Relaxed structures from a DFT study of Re on W's site at the top of the slip by 1/2[11-1] on (112) in W (Im-3m)

They can include metastable forms and reference structures, such as a clean host or a free molecule. Learned potentials proposed many of the starting structures, and made any amorphous part.

A guest at one site (ReW101), relaxed in r2SCAN with the slip held:
102
Lattice="0 -8.9631 0 8.2331 4.4815 0 0.6495 -2.2408 22.1807" pbc="T T T"
W 0.915 -6.722 0.549
W 3.659 -6.722 0.549
W 0.915 -2.241 0.549
W 3.659 -2.241 0.549
W 6.403 -2.24 0.549
W 6.403 2.24 0.549
W 1.83 -4.481 1.843
W 4.574 -4.481 1.843
W 7.319 -4.481 1.843
W 1.829 0 1.842
W 4.574 0 1.843
W 7.319 0 1.843
W 2.744 -6.722 3.138
W 2.744 -2.241 3.138
W 5.489 -2.241 3.138
W 8.233 -2.24 3.138
W 5.489 2.241 3.138
W 8.232 2.24 3.138
W 0.915 -8.963 4.434
W 0.914 -4.481 4.434
W 3.66 -4.481 4.434
W 6.403 -4.481 4.434
W 3.66 0 4.428
W 6.403 0 4.433
W 1.83 -6.722 5.728
W 4.573 -6.723 5.728
W 1.83 -2.241 5.728
W 4.572 -2.24 5.728
W 7.32 -2.238 5.729
W 7.319 2.239 5.729
W 2.745 -4.482 7.014
W 5.496 -4.482 7.009
W 8.233 -4.481 7.002
W 2.742 0 7.006
W 5.483 0 7.012
W 8.234 0 7.01
W 0.918 -6.723 8.304
W 3.657 -6.718 8.307
W 0.918 -2.24 8.304
W 3.657 -2.245 8.307
W 6.402 -2.237 8.31
W 6.403 2.236 8.31
Re 1.833 -8.961 9.543
W 1.837 -4.482 9.605
W 4.598 -4.482 9.595
W 7.355 -4.482 9.599
W 4.52 -0.001 9.6
W 7.3 0 9.592
W 1.559 -6.764 11.078
W 4.315 -6.709 11.103
W 4.317 -2.255 11.103
W 1.56 -2.197 11.076
W 7.052 -2.248 11.1
W 7.049 2.248 11.1
W 2.487 -8.963 12.362
W 2.471 -4.482 12.381
W 5.222 -4.481 12.39
W 7.959 -4.481 12.4
W 5.224 0 12.38
W 7.978 0 12.373
W 0.652 -6.725 13.676
W 3.391 -6.724 13.678
W 6.139 -6.726 13.686
W 0.652 -2.238 13.675
W 3.391 -2.239 13.678
W 6.139 -2.237 13.687
W 1.565 -8.963 14.962
W 1.565 -4.481 14.959
W 4.308 -4.482 14.964
W 7.053 -4.482 14.966
W 4.305 0 14.96
W 7.055 0 14.96
W 2.479 -6.722 16.255
W 5.223 -6.723 16.257
W 2.479 -2.241 16.255
W 5.223 -2.24 16.256
W 7.968 -2.24 16.258
W 7.969 2.24 16.257
W 0.65 -8.963 17.55
W 3.394 -8.963 17.551
W 0.65 -4.482 17.55
W 3.393 -4.481 17.551
W 6.138 -4.482 17.553
W 6.138 0 17.55
W 1.564 -6.723 18.846
W 4.308 -6.723 18.846
W 7.053 -6.722 18.846
W 1.564 -2.241 18.846
W 4.309 -2.24 18.846
W 7.053 -2.241 18.846
W 2.479 -8.963 20.141
W 2.479 -4.481 20.141
W 5.223 -4.481 20.141
W 7.968 -4.482 20.141
W 5.224 0 20.14
W 7.968 0 20.14
W 0.649 -6.722 21.435
W 3.394 -6.723 21.435
W 6.139 -6.722 21.435
W 0.649 -2.241 21.435
W 3.394 -2.241 21.435
W 6.138 -2.241 21.435

A guest at one site (ReW101), relaxed in r2SCAN with the slip held:
102
Lattice="0 -8.9631 0 8.2331 4.4815 0 0.6495 -2.2408 22.1807" pbc="T T T"
W 0.915 -6.722 0.548
W 3.658 -6.722 0.549
W 0.915 -2.241 0.549
W 3.659 -2.241 0.549
W 6.404 -2.241 0.549
W 6.404 2.241 0.548
W 1.829 -4.481 1.843
W 4.575 -4.481 1.843
W 7.318 -4.482 1.843
W 1.829 0 1.843
W 4.575 0 1.843
W 7.318 0 1.844
W 2.746 -6.722 3.135
W 2.744 -2.241 3.139
W 5.488 -2.241 3.14
W 8.234 -2.241 3.141
W 5.488 2.241 3.137
W 8.232 2.241 3.138
W 0.915 -8.961 4.434
W 0.915 -4.484 4.434
W 3.658 -4.483 4.433
W 6.405 -4.482 4.435
W 3.658 0.001 4.434
W 6.405 0 4.435
W 1.827 -6.722 5.732
W 4.573 -6.722 5.727
W 1.827 -2.241 5.729
W 4.576 -2.241 5.729
W 7.322 -2.241 5.726
W 7.318 2.241 5.725
W 2.743 -4.483 7.005
W 5.49 -4.48 7.007
W 8.234 -4.48 7.011
W 2.742 0.001 7.005
W 5.49 -0.001 7.007
W 8.234 -0.002 7.012
Re 0.929 -6.723 8.274
W 3.65 -6.722 8.304
W 0.911 -2.241 8.308
W 3.655 -2.241 8.306
W 6.413 -2.241 8.309
W 6.398 2.241 8.309
W 1.834 -8.956 9.582
W 1.836 -4.488 9.583
W 4.568 -4.478 9.59
W 7.32 -4.468 9.586
W 4.566 -0.002 9.59
W 7.319 -0.014 9.586
W 1.557 -6.722 11.073
W 4.308 -6.722 11.094
W 1.568 -2.241 11.095
W 4.316 -2.24 11.101
W 7.04 -2.241 11.11
W 7.064 2.24 11.089
W 2.479 -8.961 12.376
W 2.478 -4.484 12.375
W 5.223 -4.484 12.386
W 7.969 -4.481 12.384
W 5.223 0.003 12.386
W 7.968 -0.001 12.384
W 0.651 -6.722 13.679
W 3.391 -6.722 13.68
W 6.139 -6.722 13.681
W 0.65 -2.241 13.682
W 3.394 -2.241 13.683
W 6.138 -2.241 13.687
W 1.564 -8.962 14.962
W 1.564 -4.482 14.962
W 4.308 -4.482 14.962
W 7.054 -4.482 14.963
W 4.308 0 14.962
W 7.054 0 14.963
W 2.479 -6.722 16.256
W 5.223 -6.722 16.257
W 2.479 -2.241 16.257
W 5.224 -2.241 16.259
W 7.968 -2.241 16.259
W 7.968 2.241 16.258
W 0.65 -8.963 17.551
W 3.394 -8.963 17.552
W 0.65 -4.482 17.551
W 3.394 -4.482 17.552
W 6.138 -4.482 17.552
W 6.138 0 17.552
W 1.564 -6.722 18.847
W 4.308 -6.722 18.847
W 7.054 -6.722 18.846
W 1.564 -2.241 18.847
W 4.309 -2.241 18.847
W 7.053 -2.241 18.846
W 2.479 -8.963 20.142
W 2.479 -4.482 20.141
W 5.224 -4.482 20.141
W 7.967 -4.482 20.141
W 5.224 0 20.141
W 7.968 0 20.141
W 0.649 -6.722 21.435
W 3.394 -6.722 21.436
W 6.138 -6.723 21.436
W 0.65 -2.241 21.435
W 3.394 -2.241 21.436
W 6.138 -2.241 21.437

A guest at one site (ReW101), relaxed in r2SCAN with the slip held:
102
Lattice="0 -8.9631 0 8.2331 4.4815 0 0.6495 -2.2408 22.1807" pbc="T T T"
W 0.915 -6.722 0.549
W 3.659 -6.722 0.549
W 0.915 -2.241 0.549
W 3.659 -2.241 0.549
W 6.404 -2.241 0.549
W 6.404 2.241 0.549
W 1.829 -4.482 1.842
W 4.574 -4.481 1.843
W 7.319 -4.481 1.846
W 1.83 0 1.844
W 4.574 0 1.841
W 7.318 0 1.842
W 2.745 -6.724 3.139
W 2.745 -2.239 3.139
W 5.488 -2.24 3.138
W 8.234 -2.241 3.14
W 5.488 2.24 3.138
W 8.233 2.241 3.14
W 0.92 -8.963 4.437
W 0.914 -4.481 4.43
W 3.658 -4.482 4.432
W 6.402 -4.482 4.436
W 3.659 0 4.435
W 6.402 0 4.433
W 1.832 -6.726 5.729
W 4.57 -6.728 5.727
W 1.831 -2.237 5.728
W 4.57 -2.235 5.727
W 7.32 -2.242 5.726
W 7.32 2.242 5.726
W 2.745 -4.482 7.002
W 5.485 -4.482 7.007
W 8.238 -4.481 7.006
Re 2.743 0 7.002
W 5.485 0 7.004
W 8.237 0 7.005
W 0.919 -6.726 8.297
W 3.658 -6.727 8.3
W 0.919 -2.236 8.298
W 3.657 -2.236 8.299
W 6.401 -2.241 8.302
W 6.401 2.24 8.302
W 1.833 -8.963 9.583
W 1.836 -4.481 9.586
W 4.565 -4.481 9.591
W 7.322 -4.482 9.59
W 4.569 0 9.582
W 7.318 0 9.586
W 1.561 -6.729 11.093
W 4.312 -6.723 11.092
W 1.561 -2.234 11.093
W 4.312 -2.24 11.092
W 7.053 -2.241 11.097
W 7.053 2.241 11.097
W 2.479 -8.963 12.382
W 2.48 -4.482 12.379
W 5.224 -4.482 12.386
W 7.968 -4.481 12.386
W 5.222 0 12.382
W 7.967 0 12.383
W 0.65 -6.722 13.683
W 3.393 -6.722 13.682
W 6.138 -6.722 13.684
W 0.65 -2.241 13.683
W 3.393 -2.241 13.682
W 6.138 -2.241 13.684
W 1.564 -8.963 14.964
W 1.564 -4.481 14.962
W 4.309 -4.481 14.963
W 7.053 -4.482 14.965
W 4.308 0 14.964
W 7.053 0 14.963
W 2.479 -6.722 16.258
W 5.223 -6.722 16.258
W 2.479 -2.241 16.258
W 5.223 -2.241 16.258
W 7.968 -2.24 16.258
W 7.968 2.24 16.258
W 0.65 -8.963 17.552
W 3.394 -8.963 17.553
W 0.65 -4.482 17.552
W 3.394 -4.481 17.552
W 6.138 -4.482 17.553
W 6.138 0 17.553
W 1.564 -6.722 18.847
W 4.308 -6.722 18.848
W 7.053 -6.722 18.847
W 1.564 -2.241 18.847
W 4.308 -2.241 18.848
W 7.053 -2.241 18.847
W 2.479 -8.963 20.142
W 2.479 -4.482 20.142
W 5.224 -4.482 20.142
W 7.968 -4.481 20.142
W 5.224 0 20.142
W 7.968 0 20.142
W 0.65 -6.722 21.436
W 3.394 -6.722 21.436
W 6.138 -6.722 21.437
W 0.649 -2.241 21.436
W 3.394 -2.241 21.435
W 6.138 -2.241 21.436

A guest at one site (ReW101), relaxed in r2SCAN with the slip held:
102
Lattice="0 -8.9631 0 8.2331 4.4815 0 0.6495 -2.2408 22.1807" pbc="T T T"
Re 0.915 -6.722 0.547
W 3.655 -6.722 0.547
W 0.915 -2.241 0.548
W 3.656 -2.241 0.549
W 6.408 -2.241 0.548
W 6.407 2.241 0.546
W 1.827 -4.486 1.838
W 4.572 -4.482 1.839
W 7.322 -4.478 1.838
W 1.827 0.004 1.838
W 4.573 0.001 1.839
W 7.322 -0.004 1.837
W 2.74 -6.722 3.128
W 2.744 -2.241 3.135
W 5.49 -2.241 3.132
W 8.233 -2.241 3.13
W 5.49 2.241 3.13
W 8.235 2.241 3.132
W 0.915 -8.961 4.425
W 0.914 -4.484 4.425
W 3.658 -4.482 4.425
W 6.405 -4.48 4.426
W 3.658 0 4.425
W 6.405 -0.001 4.426
W 1.829 -6.722 5.72
W 4.573 -6.722 5.718
W 1.83 -2.241 5.722
W 4.575 -2.241 5.722
W 7.318 -2.241 5.722
W 7.319 2.241 5.72
W 2.744 -4.482 7
W 5.488 -4.482 7
W 8.233 -4.482 7.001
W 2.744 0 7
W 5.488 0 7
W 8.233 0 7.001
W 0.915 -6.723 8.301
W 3.659 -6.722 8.3
W 0.915 -2.241 8.301
W 3.659 -2.241 8.3
W 6.404 -2.241 8.3
W 6.404 2.241 8.3
W 1.83 -8.963 9.589
W 1.83 -4.481 9.589
W 4.574 -4.481 9.589
W 7.318 -4.482 9.589
W 4.574 0 9.588
W 7.318 0 9.589
W 1.564 -6.722 11.098
W 4.309 -6.722 11.097
W 1.564 -2.241 11.098
W 4.308 -2.241 11.098
W 7.053 -2.241 11.097
W 7.053 2.241 11.097
W 2.479 -8.963 12.387
W 2.479 -4.482 12.387
W 5.224 -4.482 12.387
W 7.968 -4.481 12.387
W 5.223 0 12.387
W 7.968 0 12.387
W 0.649 -6.722 13.687
W 3.394 -6.722 13.687
W 6.138 -6.722 13.687
W 0.65 -2.241 13.687
W 3.394 -2.241 13.686
W 6.138 -2.241 13.687
W 1.564 -8.963 14.966
W 1.564 -4.482 14.966
W 4.308 -4.482 14.967
W 7.053 -4.482 14.967
W 4.308 0 14.967
W 7.053 0 14.967
W 2.479 -6.722 16.261
W 5.224 -6.722 16.261
W 2.479 -2.241 16.261
W 5.224 -2.241 16.262
W 7.968 -2.241 16.262
W 7.968 2.241 16.262
W 0.65 -8.963 17.557
W 3.394 -8.963 17.554
W 0.649 -4.482 17.555
W 3.393 -4.482 17.556
W 6.139 -4.482 17.558
W 6.138 0 17.555
W 1.564 -6.724 18.852
W 4.308 -6.723 18.85
W 7.054 -6.722 18.851
W 1.565 -2.239 18.851
W 4.308 -2.24 18.85
W 7.054 -2.241 18.851
W 2.479 -8.963 20.147
W 2.478 -4.482 20.144
W 5.222 -4.482 20.146
W 7.972 -4.481 20.148
W 5.222 0 20.144
W 7.968 0 20.141
W 0.652 -6.727 21.438
W 3.39 -6.726 21.438
W 6.14 -6.722 21.437
W 0.652 -2.236 21.438
W 3.39 -2.237 21.438
W 6.14 -2.241 21.436

A guest at one site (ReW101), relaxed in r2SCAN with the slip held:
102
Lattice="0 -8.9631 0 8.2331 4.4815 0 0.6495 -2.2408 22.1807" pbc="T T T"
W 0.913 -6.718 0.544
W 3.658 -6.722 0.545
W 0.913 -2.245 0.545
W 3.657 -2.241 0.545
W 6.407 -2.237 0.544
W 6.407 2.237 0.544
W 1.825 -4.482 1.834
W 4.575 -4.482 1.835
W 7.32 -4.481 1.838
W 1.829 0 1.841
W 4.576 0 1.838
W 7.318 0 1.835
W 2.744 -6.722 3.131
W 2.744 -2.241 3.131
W 5.49 -2.24 3.132
W 8.233 -2.239 3.131
W 5.49 2.24 3.132
W 8.233 2.239 3.131
W 0.915 -8.963 4.427
W 0.914 -4.482 4.425
W 3.658 -4.481 4.424
W 6.404 -4.481 4.426
W 3.66 0 4.427
W 6.404 0 4.428
W 1.83 -6.722 5.721
W 4.574 -6.722 5.721
W 1.83 -2.241 5.721
W 4.574 -2.241 5.721
W 7.319 -2.241 5.722
W 7.319 2.241 5.722
W 2.744 -4.482 7
W 5.489 -4.482 7
W 8.233 -4.481 7.001
W 2.744 0 7.001
W 5.489 0 7.001
W 8.233 0 7.001
W 0.915 -6.723 8.301
W 3.659 -6.722 8.3
W 0.915 -2.241 8.301
W 3.659 -2.241 8.3
W 6.403 -2.241 8.301
W 6.403 2.241 8.301
W 1.83 -8.963 9.59
W 1.83 -4.482 9.59
W 4.574 -4.481 9.59
W 7.318 -4.481 9.59
W 4.573 0 9.589
W 7.318 0 9.589
W 1.564 -6.722 11.099
W 4.309 -6.722 11.099
W 1.564 -2.241 11.099
W 4.309 -2.241 11.099
W 7.052 -2.241 11.098
W 7.053 2.241 11.098
W 2.479 -8.963 12.387
W 2.479 -4.481 12.388
W 5.224 -4.482 12.388
W 7.968 -4.482 12.387
W 5.223 0 12.388
W 7.967 0 12.387
W 0.649 -6.722 13.687
W 3.393 -6.722 13.687
W 6.139 -6.722 13.687
W 0.65 -2.241 13.687
W 3.394 -2.241 13.688
W 6.138 -2.241 13.688
W 1.564 -8.963 14.967
W 1.564 -4.481 14.967
W 4.309 -4.482 14.967
W 7.053 -4.481 14.967
W 4.309 0 14.967
W 7.053 0 14.967
W 2.479 -6.722 16.26
W 5.223 -6.722 16.261
W 2.479 -2.241 16.262
W 5.224 -2.241 16.264
W 7.968 -2.241 16.263
W 7.968 2.241 16.261
W 0.65 -8.961 17.557
W 3.393 -8.962 17.556
W 0.65 -4.483 17.557
W 3.393 -4.482 17.556
W 6.139 -4.481 17.557
W 6.139 0 17.557
W 7.053 -6.722 18.847
W 1.564 -6.722 18.853
W 4.307 -6.722 18.85
W 1.563 -2.241 18.851
W 4.307 -2.241 18.853
W 7.057 -2.241 18.854
W 2.475 -8.959 20.144
W 2.475 -4.486 20.144
W 5.225 -4.481 20.143
W 7.97 -4.477 20.144
W 5.225 -0.001 20.143
W 7.97 -0.004 20.144
Re 0.649 -6.722 21.434
W 3.39 -6.722 21.434
W 6.141 -6.722 21.433
W 0.649 -2.241 21.434
W 3.391 -2.241 21.436
W 6.142 -2.241 21.435
